Relaxed structures: Fm-3m Pd(100) on Fm-3m LaS(100)

9 cells of Pd(100) on 4 of LaS(100), with [01-1] along [011]; the film is strained by +0.3% and +0.3% in the plane and −0.4% along its normal. The learned potential PET-MAD placed the film on the substrate, for up to three pairs of terminations. DFT then relaxed up to 6 Å on each side of the interface, with the rest of the substrate held and the rest of the film rigid, and the same atoms of each slab alone.

The interface (La16Pd54S16), relaxed in r2SCAN+rVV10:
86
Lattice="8.2953 0 0 0 8.2953 0 0 0 34.56" pbc="T T F"
S 4.146 0.006 6.747
S 8.294 0.006 6.747
S 4.146 4.153 6.747
S 8.294 4.153 6.747
La 2.072 2.08 6.994
La 6.219 2.08 6.994
La 2.072 6.227 6.994
La 6.219 6.227 6.994
La 0 0.004 9.792
La 4.148 0.004 9.792
S 2.072 2.078 9.801
S 6.22 2.078 9.801
La 0 4.152 9.792
La 4.148 4.152 9.792
S 2.072 6.226 9.801
S 6.22 6.226 9.801
La 2.074 2.074 12.668
La 6.223 2.074 12.668
La 2.074 6.22 12.668
La 6.223 6.22 12.668
S 0.001 -0.001 12.822
S 4.148 -0.001 12.818
S 0.001 4.147 12.79
S 4.148 4.147 12.822
S 2.073 2.071 15.539
S 6.227 2.07 15.539
S 2.073 6.212 15.539
S 6.227 6.212 15.539
La 0.003 4.141 15.849
La 4.15 4.141 16.034
La 0.002 8.289 16.033
La 4.149 8.289 15.964
Pd 1.46 2.68 17.896
Pd 6.847 2.68 17.896
Pd 1.46 5.588 17.897
Pd 6.846 5.588 17.897
Pd 4.154 2.71 18.288
Pd 4.154 5.556 18.29
Pd 1.432 8.281 18.288
Pd 6.882 8.281 18.29
Pd 4.157 8.28 18.448
Pd 0.006 4.133 19.827
Pd 0.009 1.453 20.1
Pd 2.686 4.133 20.1
Pd 5.622 4.133 20.1
Pd 0.009 6.813 20.101
Pd 2.729 1.412 20.223
Pd 5.583 1.413 20.223
Pd 2.729 6.854 20.223
Pd 5.583 6.853 20.223
Pd 1.363 2.778 22.079
Pd 4.155 2.779 22.081
Pd 6.948 2.778 22.079
Pd 1.363 5.488 22.079
Pd 4.155 5.487 22.081
Pd 6.948 5.488 22.079
Pd 1.362 8.281 22.081
Pd 4.156 8.281 22.103
Pd 6.949 8.281 22.081
Pd 0.008 1.368 24.007
Pd 2.773 1.368 24.007
Pd 5.538 1.368 24.007
Pd 0.008 4.133 24.007
Pd 2.773 4.133 24.007
Pd 5.538 4.133 24.007
Pd 0.008 6.898 24.007
Pd 2.773 6.898 24.007
Pd 5.538 6.898 24.007
Pd 1.39 2.749 25.928
Pd 4.155 2.749 25.928
Pd 6.92 2.749 25.928
Pd 1.39 5.515 25.928
Pd 4.155 5.515 25.928
Pd 6.92 5.515 25.928
Pd 1.39 8.28 25.928
Pd 4.155 8.28 25.928
Pd 6.92 8.28 25.928
Pd 0.008 1.368 27.837
Pd 2.773 1.368 27.837
Pd 5.539 1.368 27.837
Pd 0.008 4.133 27.837
Pd 2.773 4.133 27.837
Pd 5.539 4.133 27.837
Pd 0.008 6.898 27.837
Pd 2.773 6.898 27.837
Pd 5.539 6.898 27.837

The strained slab of Fm-3m Pd(100) alone (Pd54), relaxed in r2SCAN+rVV10:
54
Lattice="8.2953 0 0 0 8.2953 0 0 0 23.04" pbc="T T F"
Pd 1.391 2.751 6.718
Pd 4.155 2.752 6.718
Pd 6.92 2.75 6.718
Pd 1.391 5.517 6.718
Pd 4.154 5.516 6.718
Pd 6.919 5.516 6.718
Pd 1.391 8.281 6.718
Pd 4.155 8.281 6.718
Pd 6.92 8.282 6.718
Pd 0.007 1.368 8.639
Pd 2.772 1.368 8.639
Pd 5.537 1.368 8.639
Pd 0.007 4.133 8.638
Pd 2.772 4.134 8.639
Pd 5.537 4.133 8.639
Pd 0.007 6.898 8.638
Pd 2.772 6.899 8.64
Pd 5.537 6.898 8.639
Pd 6.92 2.749 10.558
Pd 1.389 2.751 10.558
Pd 4.154 2.751 10.559
Pd 1.388 5.516 10.558
Pd 4.154 5.515 10.559
Pd 6.92 5.515 10.558
Pd 1.388 8.281 10.558
Pd 4.154 8.281 10.559
Pd 6.919 8.28 10.558
Pd 0.006 1.367 12.481
Pd 2.771 1.367 12.481
Pd 5.536 1.367 12.481
Pd 0.006 4.132 12.481
Pd 2.771 4.132 12.481
Pd 5.536 4.132 12.481
Pd 0.006 6.897 12.481
Pd 2.771 6.897 12.481
Pd 5.536 6.897 12.481
Pd 1.388 2.749 14.401
Pd 4.154 2.749 14.401
Pd 6.919 2.749 14.401
Pd 1.388 5.514 14.401
Pd 4.154 5.514 14.401
Pd 6.919 5.514 14.401
Pd 1.388 8.279 14.401
Pd 4.154 8.279 14.401
Pd 6.919 8.279 14.401
Pd 0.007 1.367 16.31
Pd 2.772 1.367 16.31
Pd 5.537 1.367 16.31
Pd 0.007 4.132 16.31
Pd 2.772 4.132 16.31
Pd 5.537 4.132 16.31
Pd 0.007 6.897 16.31
Pd 2.772 6.897 16.31
Pd 5.537 6.897 16.31
